Relaxed structures from a DFT study of the Si-terminated fluorite CoSi2(111) / 11.4 F atoms per nm² / Si-terminated fluorite CoSi2(111) junction

They can include metastable forms and reference structures, such as a clean host or a free molecule. Learned potentials proposed many of the starting structures, and made any amorphous part.

The stack (Co41F7Si82), relaxed in r2SCAN under constraints:
130
Lattice="6.5102 0 0 -3.2551 9.3966 0 0 0 42" pbc="T T F"
Si 2.17 0 6.5
Si 5.425 1.879 6.5
Si 2.17 3.759 6.5
Si -1.085 5.638 6.5
Si 2.17 7.517 6.5
Co 0 0 7.267
Co 3.255 1.879 7.267
Co 0 3.759 7.267
Co 3.255 5.638 7.267
Co 0 7.517 7.267
Si 4.34 0 8.034
Si 1.085 1.879 8.034
Si 4.34 3.759 8.034
Si 1.085 5.638 8.034
Si -2.17 7.517 8.034
Si 0 0 9.569
Si 3.255 1.879 9.569
Si 0 3.759 9.569
Si 3.255 5.638 9.569
Si 0 7.517 9.569
Co 4.34 0 10.336
Co 1.085 1.879 10.336
Co 4.34 3.759 10.336
Co 1.085 5.638 10.336
Co -2.17 7.517 10.336
Si 2.17 0 11.103
Si 5.425 1.879 11.103
Si 2.17 3.759 11.103
Si -1.085 5.638 11.103
Si 2.17 7.517 11.103
Si 4.342 0.001 12.649
Si 1.087 1.886 12.649
Si 4.345 3.763 12.65
Si 1.091 5.642 12.638
Si -2.166 7.521 12.65
Co 2.171 0.008 13.394
Co 5.425 1.88 13.396
Co 2.178 3.765 13.406
Co -1.078 5.643 13.404
Co 2.177 7.52 13.407
Si 0.005 0.004 14.147
Si 3.259 1.883 14.148
Si 0.007 3.764 14.128
Si 3.258 5.642 14.135
Si 0.007 7.521 14.132
Si 2.17 0.012 15.689
Si 5.423 1.87 15.694
Si 2.175 3.769 15.724
Si -1.059 5.642 15.718
Si 2.174 7.514 15.725
Co 0.005 0.005 16.431
Co 3.258 1.879 16.434
Co 0.003 3.75 16.39
Co 3.273 5.641 16.4
Co 0.004 7.533 16.398
Si 4.342 0.004 17.072
Si 1.088 1.886 17.062
Si 4.355 3.757 17.054
Si -2.156 7.527 17.056
Si 1.085 5.642 17.161
F 1.12 5.637 18.76
F 5.576 1.582 19.689
F 1.497 1.452 20.251
F 3.27 8.85 20.563
Si 0.068 1.028 20.822
F -0.526 4.442 21.012
F 3.811 3.287 21.136
Si 5.194 3.4 21.918
F 0.848 7.437 21.995
Co -0.316 1.693 22.896
Si 4.025 1.598 23.648
Si 0.904 3.552 23.591
Si 0.791 7.302 23.589
Si -2.444 9.18 23.565
Si 4.025 5.459 23.696
Co 5.141 3.574 24.212
Co 1.901 1.672 24.321
Co -1.403 7.333 24.346
Co 1.871 5.408 24.36
Co 1.914 9.212 24.366
Si -0.3 5.443 25.05
Si 2.998 3.542 25.091
Si 2.931 7.309 25.071
Si -0.272 9.167 25.07
Si -0.271 1.733 25.192
Si 1.902 1.664 26.618
Si 5.142 3.553 26.599
Si 1.889 5.422 26.63
Si -1.368 7.3 26.623
Si 1.879 9.174 26.631
Co -0.283 1.664 27.399
Co 2.985 3.54 27.38
Co -0.285 5.416 27.37
Co 2.972 7.302 27.386
Co -0.287 9.178 27.381
Si 4.057 1.662 28.149
Si 0.812 3.545 28.147
Si 4.059 5.425 28.136
Si 0.799 7.298 28.134
Si -2.45 9.181 28.146
Si -0.274 1.671 29.682
Si 2.981 3.55 29.682
Si -0.274 5.43 29.682
Si 2.981 7.309 29.682
Si -0.274 9.188 29.682
Co 4.066 1.671 30.45
Co 0.811 3.55 30.45
Co 4.066 5.43 30.45
Co 0.811 7.309 30.45
Co -2.444 9.188 30.45
Si 1.896 1.671 31.217
Si 5.151 3.55 31.217
Si 1.896 5.43 31.217
Si -1.359 7.309 31.217
Si 1.896 9.188 31.217
Si 4.066 1.671 32.751
Si 0.811 3.55 32.751
Si 4.066 5.43 32.751
Si 0.811 7.309 32.751
Si -2.444 9.188 32.751
Co 1.896 1.671 33.519
Co 5.151 3.55 33.519
Co 1.896 5.43 33.519
Co -1.359 7.309 33.519
Co 1.896 9.188 33.519
Si -0.274 1.671 34.286
Si 2.981 3.55 34.286
Si -0.274 5.43 34.286
Si 2.981 7.309 34.286
Si -0.274 9.188 34.286

The stack (Co41F7Si82), relaxed in r2SCAN under constraints:
130
Lattice="6.5102 0 0 -3.2551 9.3966 0 0 0 42" pbc="T T F"
Si 2.17 0 6.5
Si 5.425 1.879 6.5
Si 2.17 3.759 6.5
Si -1.085 5.638 6.5
Si 2.17 7.517 6.5
Co 0 0 7.267
Co 3.255 1.879 7.267
Co 0 3.759 7.267
Co 3.255 5.638 7.267
Co 0 7.517 7.267
Si 4.34 0 8.034
Si 1.085 1.879 8.034
Si 4.34 3.759 8.034
Si 1.085 5.638 8.034
Si -2.17 7.517 8.034
Si 0 0 9.569
Si 3.255 1.879 9.569
Si 0 3.759 9.569
Si 3.255 5.638 9.569
Si 0 7.517 9.569
Co 4.34 0 10.336
Co 1.085 1.879 10.336
Co 4.34 3.759 10.336
Co 1.085 5.638 10.336
Co -2.17 7.517 10.336
Si 2.17 0 11.103
Si 5.425 1.879 11.103
Si 2.17 3.759 11.103
Si -1.085 5.638 11.103
Si 2.17 7.517 11.103
Si 4.342 0.006 12.638
Si 4.337 3.76 12.649
Si 1.083 5.646 12.649
Si -2.17 7.523 12.65
Si 1.085 1.885 12.65
Co 2.172 0.007 13.404
Co 5.428 1.884 13.407
Co 2.165 3.768 13.397
Co -1.09 5.639 13.395
Co 2.173 7.525 13.408
Si -0.003 0.007 14.135
Si 3.257 1.885 14.131
Si 3.252 5.643 14.146
Si 0.001 7.524 14.124
Si -0.002 3.765 14.153
Si 2.184 0.01 15.719
Si 5.419 1.881 15.726
Si 2.158 3.773 15.693
Si -1.101 5.632 15.691
Si 2.163 7.534 15.727
Co 0.007 0.01 16.4
Co 3.249 1.899 16.395
Co -0.009 3.77 16.444
Co 3.243 5.643 16.431
Co -0.011 7.512 16.384
Si 1.09 1.895 17.061
Si 4.33 3.767 17.074
Si 1.071 5.65 17.059
Si -2.168 7.52 17.053
Si 4.327 0.007 17.161
F 1.101 9.394 18.761
F 3.062 4.355 19.938
F 1.031 5.828 19.897
F 3.235 6.734 20.652
Si 2.292 5.449 20.816
F 1.555 2.036 21.045
F -0.548 3.311 21.056
Si 0.787 3.131 21.911
F -0.284 8.515 21.978
Co 1.794 4.841 22.881
Si 2.909 6.76 23.548
Si 2.999 2.989 23.587
Si -0.39 4.947 23.628
Si -0.371 8.638 23.572
Si 6.118 1.084 23.683
Co 0.72 2.974 24.198
Co 3.966 1.136 24.35
Co 3.998 4.873 24.309
Co 0.757 6.729 24.34
Co -2.562 8.607 24.333
Si 1.793 1.104 25.035
Si 5.093 3.005 25.082
Si -1.431 6.775 25.056
Si 1.771 8.633 25.062
Si 1.824 4.812 25.178
Si 3.981 1.126 26.62
Si 0.723 2.995 26.587
Si 3.995 4.883 26.606
Si 0.716 6.771 26.612
Si -2.534 8.644 26.611
Co 1.806 1.131 27.356
Co 5.078 3.008 27.37
Co 1.807 4.884 27.385
Co -1.451 6.767 27.367
Co 1.806 8.641 27.375
Si -0.361 1.122 28.124
Si 2.903 3.004 28.136
Si -0.362 4.888 28.137
Si 2.894 6.764 28.134
Si -0.367 8.647 28.123
Si 1.811 1.129 29.671
Si 5.066 3.009 29.671
Si 1.811 4.888 29.671
Si -1.444 6.767 29.671
Si 1.811 8.647 29.671
Co -0.359 1.129 30.438
Co 2.896 3.009 30.438
Co -0.359 4.888 30.438
Co 2.896 6.767 30.438
Co -0.359 8.647 30.438
Si 3.981 1.129 31.205
Si 0.726 3.009 31.205
Si 3.981 4.888 31.205
Si 0.726 6.767 31.205
Si -2.529 8.647 31.205
Si -0.359 1.129 32.74
Si 2.896 3.009 32.74
Si -0.359 4.888 32.74
Si 2.896 6.767 32.74
Si -0.359 8.647 32.74
Co 3.981 1.129 33.507
Co 0.726 3.009 33.507
Co 3.981 4.888 33.507
Co 0.726 6.767 33.507
Co -2.529 8.647 33.507
Si 1.811 1.129 34.274
Si 5.066 3.009 34.274
Si 1.811 4.888 34.274
Si -1.444 6.767 34.274
Si 1.811 8.647 34.274

The stack (Co41F7Si82), relaxed in r2SCAN under constraints:
130
Lattice="6.5102 0 0 -3.2551 9.3966 0 0 0 42" pbc="T T F"
Si 2.17 0 6.5
Si 5.425 1.879 6.5
Si 2.17 3.759 6.5
Si -1.085 5.638 6.5
Si 2.17 7.517 6.5
Co 0 0 7.267
Co 3.255 1.879 7.267
Co 0 3.759 7.267
Co 3.255 5.638 7.267
Co 0 7.517 7.267
Si 4.34 0 8.034
Si 1.085 1.879 8.034
Si 4.34 3.759 8.034
Si 1.085 5.638 8.034
Si -2.17 7.517 8.034
Si 0 0 9.569
Si 3.255 1.879 9.569
Si 0 3.759 9.569
Si 3.255 5.638 9.569
Si 0 7.517 9.569
Co 4.34 0 10.336
Co 1.085 1.879 10.336
Co 4.34 3.759 10.336
Co 1.085 5.638 10.336
Co -2.17 7.517 10.336
Si 2.17 0 11.103
Si 5.425 1.879 11.103
Si 2.17 3.759 11.103
Si -1.085 5.638 11.103
Si 2.17 7.517 11.103
Si 4.338 0 12.649
Si 1.083 1.885 12.649
Si 1.087 5.64 12.638
Si 4.34 3.761 12.65
Si -2.169 7.52 12.65
Co 2.167 0.007 13.394
Co 5.42 1.879 13.397
Co 2.174 3.763 13.408
Co -1.082 5.641 13.404
Co 2.174 7.518 13.407
Si -0.001 0.003 14.144
Si 0.003 3.762 14.128
Si 3.253 5.64 14.135
Si 0.003 7.519 14.128
Si 3.254 1.881 14.153
Si 2.158 0.009 15.689
Si 5.412 1.869 15.694
Si 2.166 3.765 15.726
Si -1.069 5.637 15.719
Si 2.164 7.507 15.726
Co 6.501 0.002 16.427
Co 3.246 1.874 16.443
Co -0.006 3.746 16.39
Co 3.264 5.637 16.4
Co -0.007 7.53 16.391
Si 1.075 1.88 17.068
Si 4.346 3.752 17.058
Si -2.166 7.525 17.055
Si 1.075 9.394 17.065
Si 1.074 5.64 17.162
F 1.104 5.633 18.762
F 4.515 0.109 19.948
F 0.06 1.552 19.897
F 3.471 8.577 20.643
Si 5.809 0.483 20.817
F -1.344 3.943 21.047
F 3.056 2.679 21.057
Si 4.392 2.853 21.913
F 0.062 6.876 21.982
Co 5.389 1.138 22.884
Si 3.21 1.037 23.633
Si 0.09 2.991 23.586
Si -0.025 6.738 23.575
Si 3.254 8.619 23.554
Si 3.207 4.896 23.685
Co 4.321 3.01 24.2
Co 1.089 1.108 24.309
Co -2.218 6.771 24.335
Co 1.101 8.65 24.346
Co 1.055 4.846 24.351
Si -1.117 4.878 25.038
Si 2.182 2.978 25.083
Si 2.116 6.747 25.062
Si -1.085 8.603 25.057
Si 5.424 1.17 25.18
Si 1.085 1.099 26.607
Si 4.323 2.988 26.589
Si 1.07 4.858 26.621
Si -2.188 6.737 26.612
Si 1.062 8.609 26.615
Co 5.408 1.099 27.387
Co 2.166 2.975 27.371
Co -1.105 4.852 27.359
Co 2.153 6.738 27.376
Co -1.105 8.613 27.368
Si 3.238 1.097 28.137
Si -0.008 2.98 28.137
Si 3.239 4.861 28.126
Si -0.021 6.733 28.124
Si 3.242 8.617 28.134
Si 5.413 1.105 29.672
Si 2.158 2.984 29.672
Si -1.097 4.863 29.672
Si 2.158 6.743 29.672
Si -1.097 8.622 29.672
Co 3.243 1.105 30.439
Co -0.012 2.984 30.439
Co 3.243 4.863 30.439
Co -0.012 6.743 30.439
Co 3.243 8.622 30.439
Si 1.073 1.105 31.206
Si 4.328 2.984 31.206
Si 1.073 4.863 31.206
Si -2.182 6.743 31.206
Si 1.073 8.622 31.206
Si 3.243 1.105 32.741
Si -0.012 2.984 32.741
Si 3.243 4.863 32.741
Si -0.012 6.743 32.741
Si 3.243 8.622 32.741
Co 1.073 1.105 33.508
Co 4.328 2.984 33.508
Co 1.073 4.863 33.508
Co -2.182 6.743 33.508
Co 1.073 8.622 33.508
Si 5.413 1.105 34.275
Si 2.158 2.984 34.275
Si -1.097 4.863 34.275
Si 2.158 6.743 34.275
Si -1.097 8.622 34.275

The stack (Co41F7Si82), relaxed in r2SCAN under constraints:
130
Lattice="6.5102 0 0 -3.2551 9.3966 0 0 0 42" pbc="T T F"
Si 2.17 0 6.5
Si 5.425 1.879 6.5
Si 2.17 3.759 6.5
Si -1.085 5.638 6.5
Si 2.17 7.517 6.5
Co 0 0 7.267
Co 3.255 1.879 7.267
Co 0 3.759 7.267
Co 3.255 5.638 7.267
Co 0 7.517 7.267
Si 4.34 0 8.034
Si 1.085 1.879 8.034
Si 4.34 3.759 8.034
Si 1.085 5.638 8.034
Si -2.17 7.517 8.034
Si 0 0 9.569
Si 3.255 1.879 9.569
Si 0 3.759 9.569
Si 3.255 5.638 9.569
Si 0 7.517 9.569
Co 4.34 0 10.336
Co 1.085 1.879 10.336
Co 4.34 3.759 10.336
Co 1.085 5.638 10.336
Co -2.17 7.517 10.336
Si 2.17 0 11.103
Si 5.425 1.879 11.103
Si 2.17 3.759 11.103
Si -1.085 5.638 11.103
Si 2.17 7.517 11.103
Si 4.333 0.001 12.649
Si 1.079 1.885 12.648
Si 4.337 3.763 12.648
Si 1.084 5.644 12.636
Si -2.174 7.523 12.65
Co 2.161 0.009 13.397
Co 5.416 1.878 13.396
Co 2.169 3.765 13.403
Co -1.087 5.644 13.403
Co 2.169 7.522 13.408
Si 3.25 1.885 14.149
Si -0.004 3.765 14.113
Si 3.248 5.643 14.128
Si -0.002 7.523 14.129
Si 6.506 0.004 14.156
Si 2.152 0.019 15.692
Si 5.409 1.863 15.692
Si 2.154 3.768 15.719
Si -1.073 5.651 15.719
Si 2.158 7.523 15.726
Co 6.5 0.008 16.448
Co 3.243 1.885 16.437
Co -0.018 3.749 16.368
Co 3.253 5.644 16.391
Co -0.012 7.543 16.393
Si 4.334 3.763 17.019
Si 4.327 0.012 17.085
Si 1.072 1.892 17.075
Si 1.064 5.643 17.145
Si -2.172 7.525 17.057
F 1.034 5.636 18.744
F 4.766 3.887 19.641
F 4.777 1.513 20.378
F 0.381 2.863 20.471
Si 5.339 2.935 20.826
F 2.532 5.125 21.097
F -1.849 6.381 21.076
Si 3.884 5.276 21.92
F -0.489 9.268 21.988
Co 4.874 3.56 22.891
Si -0.525 1.642 23.561
Si 2.689 3.457 23.637
Si -0.43 5.41 23.599
Si -0.546 9.159 23.584
Si 2.687 7.314 23.696
Co 3.804 5.429 24.212
Co 0.567 3.531 24.326
Co -2.74 9.19 24.338
Co 3.831 1.675 24.355
Co 0.535 7.267 24.36
Si -1.638 7.301 25.045
Si 1.645 1.628 25.063
Si 1.662 5.399 25.09
Si 1.593 9.17 25.066
Si 4.901 3.588 25.187
Si 3.79 1.636 26.623
Si 0.559 3.522 26.619
Si 3.799 5.41 26.597
Si 0.545 7.281 26.629
Si -2.713 9.158 26.616
Co 1.624 1.637 27.375
Co 4.882 3.521 27.395
Co 1.641 5.399 27.378
Co -1.63 7.274 27.365
Co 1.627 9.162 27.381
Si -0.54 1.642 28.141
Si 2.711 3.519 28.143
Si -0.534 5.403 28.143
Si 2.714 7.285 28.131
Si -0.547 9.156 28.13
Si 1.627 1.651 29.677
Si 4.882 3.53 29.677
Si 1.627 5.409 29.677
Si -1.628 7.289 29.677
Si 1.627 9.168 29.677
Co -0.543 1.651 30.444
Co 2.712 3.53 30.444
Co -0.543 5.409 30.444
Co 2.712 7.289 30.444
Co -0.543 9.168 30.444
Si 3.797 1.651 31.212
Si 0.542 3.53 31.212
Si 3.797 5.409 31.212
Si 0.542 7.289 31.212
Si -2.713 9.168 31.212
Si -0.543 1.651 32.746
Si 2.712 3.53 32.746
Si -0.543 5.409 32.746
Si 2.712 7.289 32.746
Si -0.543 9.168 32.746
Co 3.797 1.651 33.513
Co 0.542 3.53 33.513
Co 3.797 5.409 33.513
Co 0.542 7.289 33.513
Co -2.713 9.168 33.513
Si 1.627 1.651 34.281
Si 4.882 3.53 34.281
Si 1.627 5.409 34.281
Si -1.628 7.289 34.281
Si 1.627 9.168 34.281

The stack (Co41F7Si82), relaxed in r2SCAN under constraints:
130
Lattice="6.5102 0 0 -3.2551 9.3966 0 0 0 42" pbc="T T F"
Si 2.17 0 6.5
Si 5.425 1.879 6.5
Si 2.17 3.759 6.5
Si -1.085 5.638 6.5
Si 2.17 7.517 6.5
Co 0 0 7.267
Co 3.255 1.879 7.267
Co 0 3.759 7.267
Co 3.255 5.638 7.267
Co 0 7.517 7.267
Si 4.34 0 8.034
Si 1.085 1.879 8.034
Si 4.34 3.759 8.034
Si 1.085 5.638 8.034
Si -2.17 7.517 8.034
Si 0 0 9.569
Si 3.255 1.879 9.569
Si 0 3.759 9.569
Si 3.255 5.638 9.569
Si 0 7.517 9.569
Co 4.34 0 10.336
Co 1.085 1.879 10.336
Co 4.34 3.759 10.336
Co 1.085 5.638 10.336
Co -2.17 7.517 10.336
Si 2.17 0 11.103
Si 5.425 1.879 11.103
Si 2.17 3.759 11.103
Si -1.085 5.638 11.103
Si 2.17 7.517 11.103
Si 4.342 0.001 12.649
Si 1.086 1.886 12.649
Si 4.344 3.763 12.65
Si 1.091 5.642 12.637
Si -2.166 7.522 12.65
Co 2.171 0.009 13.395
Co 5.424 1.88 13.398
Co 2.178 3.764 13.407
Co -1.079 5.643 13.403
Co 2.177 7.52 13.407
Si 0.004 0.005 14.147
Si 0.006 3.764 14.124
Si 3.257 5.642 14.134
Si 0.007 7.521 14.131
Si 3.257 1.883 14.155
Si 2.169 0.012 15.689
Si 5.418 1.869 15.696
Si 2.174 3.769 15.724
Si -1.062 5.644 15.717
Si 2.171 7.514 15.726
Co 0.002 0.005 16.43
Co 3.253 1.879 16.447
Co 0 3.751 16.383
Co 3.271 5.641 16.399
Co 0.001 7.534 16.396
Si 4.34 0.002 17.081
Si 1.082 1.886 17.057
Si 4.354 3.758 17.056
Si -2.158 7.528 17.056
Si 1.082 5.642 17.156
F 1.109 5.636 18.756
F -0.231 1.801 19.712
F 1.712 0.505 20.561
F 2.654 8.897 20.594
Si 0.197 0.837 20.935
F 4.083 3.063 21.115
F -0.278 4.32 21.104
Si -1.095 3.265 21.964
F 3.991 5.691 22.047
Co -0.129 1.586 22.993
Si 4.171 5.41 23.628
Si 4.189 1.519 23.734
Si 1.05 3.465 23.701
Si -2.271 9.094 23.665
Si 0.947 7.233 23.846
Co 5.283 3.504 24.251
Co 2.066 1.591 24.421
Co 2.067 9.117 24.441
Co 2.004 5.332 24.471
Co -1.219 7.277 24.46
Si -0.18 5.35 25.144
Si 3.16 3.483 25.154
Si 3.126 7.208 25.155
Si -0.109 9.117 25.205
Si -0.126 1.645 25.277
Si 2.065 1.589 26.716
Si 5.296 3.476 26.669
Si 2.051 5.34 26.731
Si -1.208 7.22 26.733
Si 2.046 9.096 26.721
Co -0.122 1.589 27.485
Co 3.148 3.465 27.463
Co -0.128 5.326 27.461
Co 3.136 7.221 27.476
Co -0.12 9.101 27.489
Si 4.221 1.59 28.242
Si 0.976 3.465 28.24
Si 4.219 5.342 28.235
Si 0.959 7.211 28.224
Si -2.29 9.106 28.241
Si -0.115 1.593 29.776
Si 3.14 3.472 29.776
Si -0.115 5.352 29.776
Si 3.14 7.231 29.776
Si -0.115 9.11 29.776
Co 4.225 1.593 30.543
Co 0.97 3.472 30.543
Co 4.225 5.352 30.543
Co 0.97 7.231 30.543
Co -2.285 9.11 30.543
Si 2.055 1.593 31.31
Si -1.2 3.472 31.31
Si 2.055 5.352 31.31
Si -1.2 7.231 31.31
Si 2.055 9.11 31.31
Si 4.225 1.593 32.844
Si 0.97 3.472 32.844
Si 4.225 5.352 32.844
Si 0.97 7.231 32.844
Si -2.285 9.11 32.844
Co 2.055 1.593 33.612
Co -1.2 3.472 33.612
Co 2.055 5.352 33.612
Co -1.2 7.231 33.612
Co 2.055 9.11 33.612
Si -0.115 1.593 34.379
Si 3.14 3.472 34.379
Si -0.115 5.352 34.379
Si 3.14 7.231 34.379
Si -0.115 9.11 34.379

The stack (Co41F7Si82), relaxed in r2SCAN under constraints:
130
Lattice="6.5102 0 0 -3.2551 9.3966 0 0 0 42" pbc="T T F"
Si 2.17 0 6.5
Si 5.425 1.879 6.5
Si 2.17 3.759 6.5
Si -1.085 5.638 6.5
Si 2.17 7.517 6.5
Co 0 0 7.267
Co 3.255 1.879 7.267
Co 0 3.759 7.267
Co 3.255 5.638 7.267
Co 0 7.517 7.267
Si 4.34 0 8.034
Si 1.085 1.879 8.034
Si 4.34 3.759 8.034
Si 1.085 5.638 8.034
Si -2.17 7.517 8.034
Si 0 0 9.569
Si 3.255 1.879 9.569
Si 0 3.759 9.569
Si 3.255 5.638 9.569
Si 0 7.517 9.569
Co 4.34 0 10.336
Co 1.085 1.879 10.336
Co 4.34 3.759 10.336
Co 1.085 5.638 10.336
Co -2.17 7.517 10.336
Si 2.17 0 11.103
Si 5.425 1.879 11.103
Si 2.17 3.759 11.103
Si -1.085 5.638 11.103
Si 2.17 7.517 11.103
Si 4.337 0.001 12.648
Si 1.081 1.885 12.649
Si 1.087 5.638 12.636
Si -2.17 7.52 12.649
Si 4.34 3.759 12.651
Co 2.165 0.008 13.396
Co 5.42 1.877 13.397
Co 2.173 3.761 13.408
Co -1.083 5.639 13.404
Co 2.173 7.519 13.404
Si 0.002 3.76 14.132
Si 3.252 5.64 14.129
Si 0 7.519 14.114
Si 0 0.001 14.152
Si 3.255 1.882 14.157
Si 2.162 0.018 15.691
Si 5.416 1.864 15.693
Si 2.165 3.756 15.727
Si -1.066 5.628 15.721
Si 2.162 7.511 15.719
Co 6.507 -0.001 16.441
Co 3.253 1.875 16.449
Co -0.005 3.738 16.396
Co 3.261 5.636 16.391
Co -0.008 7.531 16.368
Si -2.169 7.518 17.02
Si 1.08 1.876 17.087
Si 4.346 3.757 17.06
Si 1.08 9.391 17.074
Si 1.074 5.64 17.151
F 1.062 5.658 18.75
F -1.474 7.314 19.656
F 1.565 0.229 20.543
F 0.557 8.494 20.491
Si -0.969 8.244 20.881
F -1.476 4.768 21.028
F 2.885 6.024 21.066
Si 4.221 5.819 21.902
F 2.791 3.395 21.983
Co -1.322 7.498 22.931
Si 2.973 3.673 23.564
Si -0.147 5.618 23.637
Si -0.213 9.387 23.604
Si 2.992 7.566 23.669
Si -0.252 1.85 23.786
Co 4.086 5.582 24.187
Co 4.091 1.809 24.398
Co 0.806 3.752 24.409
Co 0.869 7.493 24.36
Co -2.386 9.364 24.378
Si 1.927 1.878 25.095
Si 5.131 3.736 25.08
Si 1.963 5.603 25.091
Si 1.945 9.365 25.143
Si -1.324 7.439 25.214
Si 4.095 5.609 26.606
Si 4.098 1.866 26.671
Si 0.85 3.746 26.669
Si 0.863 7.495 26.653
Si -2.412 9.385 26.658
Co 1.931 1.864 27.414
Co 5.18 3.758 27.398
Co 1.948 5.62 27.4
Co -1.324 7.495 27.422
Co 1.931 9.38 27.426
Si -0.245 1.874 28.162
Si 3.016 3.742 28.172
Si -0.226 5.62 28.177
Si 3.019 7.496 28.179
Si -0.24 9.376 28.179
Si 1.933 1.862 29.713
Si 5.189 3.741 29.713
Si 1.934 5.621 29.713
Si -1.322 7.5 29.713
Si 1.933 9.379 29.713
Co -0.237 1.862 30.48
Co 3.019 3.741 30.48
Co -0.237 5.621 30.48
Co 3.019 7.5 30.48
Co -0.237 9.379 30.48
Si 4.104 1.862 31.247
Si 0.848 3.741 31.247
Si 4.104 5.621 31.247
Si 0.848 7.5 31.247
Si -2.407 9.379 31.247
Si -0.237 1.862 32.782
Si 3.019 3.741 32.782
Si -0.237 5.621 32.782
Si 3.019 7.5 32.782
Si -0.237 9.379 32.782
Co 4.104 1.862 33.549
Co 0.848 3.741 33.549
Co 4.104 5.621 33.549
Co 0.848 7.5 33.549
Co -2.407 9.379 33.549
Si 1.933 1.862 34.316
Si 5.189 3.741 34.316
Si 1.934 5.621 34.316
Si -1.322 7.5 34.316
Si 1.933 9.379 34.316

The stack (Co41F7Si82), relaxed in r2SCAN under constraints:
130
Lattice="6.5102 0 0 -3.2551 9.3966 0 0 0 42" pbc="T T F"
Si 2.17 0 6.5
Si 5.425 1.879 6.5
Si 2.17 3.759 6.5
Si -1.085 5.638 6.5
Si 2.17 7.517 6.5
Co 0 0 7.267
Co 3.255 1.879 7.267
Co 0 3.759 7.267
Co 3.255 5.638 7.267
Co 0 7.517 7.267
Si 4.34 0 8.034
Si 1.085 1.879 8.034
Si 4.34 3.759 8.034
Si 1.085 5.638 8.034
Si -2.17 7.517 8.034
Si 0 0 9.569
Si 3.255 1.879 9.569
Si 0 3.759 9.569
Si 3.255 5.638 9.569
Si 0 7.517 9.569
Co 4.34 0 10.336
Co 1.085 1.879 10.336
Co 4.34 3.759 10.336
Co 1.085 5.638 10.336
Co -2.17 7.517 10.336
Si 2.17 0 11.103
Si 5.425 1.879 11.103
Si 2.17 3.759 11.103
Si -1.085 5.638 11.103
Si 2.17 7.517 11.103
Si 1.085 5.638 12.648
Si 1.083 1.88 12.652
Si 4.34 3.758 12.652
Si -2.171 7.518 12.653
Si 1.083 9.396 12.652
Co 2.168 0.002 13.396
Co 5.423 1.877 13.393
Co 2.171 3.759 13.4
Co -1.085 5.638 13.397
Co 2.17 7.517 13.403
Si 6.509 0 14.161
Si 3.256 1.877 14.161
Si 0 3.759 14.152
Si 3.25 5.637 14.151
Si -0.002 7.515 14.15
Si 5.419 1.872 15.695
Si 2.164 3.744 15.711
Si -1.096 5.627 15.704
Si 2.165 7.516 15.716
Si -1.091 9.393 15.699
Co 6.507 0 16.448
Co 3.251 1.867 16.447
Co -0.008 3.752 16.431
Co 3.238 5.63 16.43
Co -0.006 7.503 16.428
Si 1.078 1.881 17.109
Si 4.335 3.754 17.094
Si 1.068 5.619 17.128
Si -2.175 7.511 17.082
Si 1.082 9.392 17.093
F 1.053 5.544 19.206
F 0.966 7.952 19.774
F 3.128 6.702 19.951
F 2.091 2.563 20.417
Si 1.594 6.622 20.393
F 4.312 1.376 20.515
F 4.199 3.851 20.689
Si 3.468 2.526 21.225
F 2.093 0.012 21.468
Co 1.13 6.172 22.461
Si 2.173 0.43 23.023
Si 2.221 4.294 23.024
Si -1.048 6.109 22.967
Si 2.268 8.01 23.042
Si 5.538 2.342 23.207
Co 3.302 2.371 23.496
Co 0.074 4.24 23.779
Co 3.359 6.115 23.81
Co 0.079 7.969 23.819
Co 0.037 0.473 23.851
Si 4.346 0.486 24.492
Si 1.181 2.36 24.511
Si 4.404 4.233 24.51
Si -2.087 7.996 24.531
Si 1.205 6.092 24.708
Si 3.33 2.357 25.971
Si 0.081 0.484 26.105
Si 0.068 4.223 26.071
Si 3.339 6.11 26.096
Si 0.054 8.009 26.09
Co 4.401 0.501 26.814
Co 1.192 2.366 26.824
Co 4.406 4.209 26.818
Co -2.109 7.993 26.847
Co 1.143 6.12 26.884
Si 2.242 0.477 27.595
Si 5.521 2.355 27.586
Si 2.249 4.241 27.613
Si -1.033 6.1 27.609
Si 2.227 8.011 27.612
Si 4.414 0.478 29.141
Si 1.159 2.358 29.141
Si 4.414 4.237 29.141
Si 1.159 6.116 29.141
Si -2.097 7.996 29.141
Co 2.244 0.478 29.908
Co 5.499 2.358 29.908
Co 2.244 4.237 29.908
Co -1.011 6.116 29.908
Co 2.244 7.996 29.908
Si 0.074 0.478 30.676
Si 3.329 2.358 30.676
Si 0.074 4.237 30.676
Si 3.329 6.116 30.676
Si 0.074 7.996 30.676
Si 2.244 0.478 32.21
Si 5.499 2.358 32.21
Si 2.244 4.237 32.21
Si -1.011 6.116 32.21
Si 2.244 7.996 32.21
Co 0.074 0.478 32.977
Co 3.329 2.358 32.977
Co 0.074 4.237 32.977
Co 3.329 6.116 32.977
Co 0.074 7.996 32.977
Si 4.414 0.478 33.745
Si 1.159 2.358 33.745
Si 4.414 4.237 33.745
Si 1.159 6.116 33.745
Si -2.097 7.996 33.745
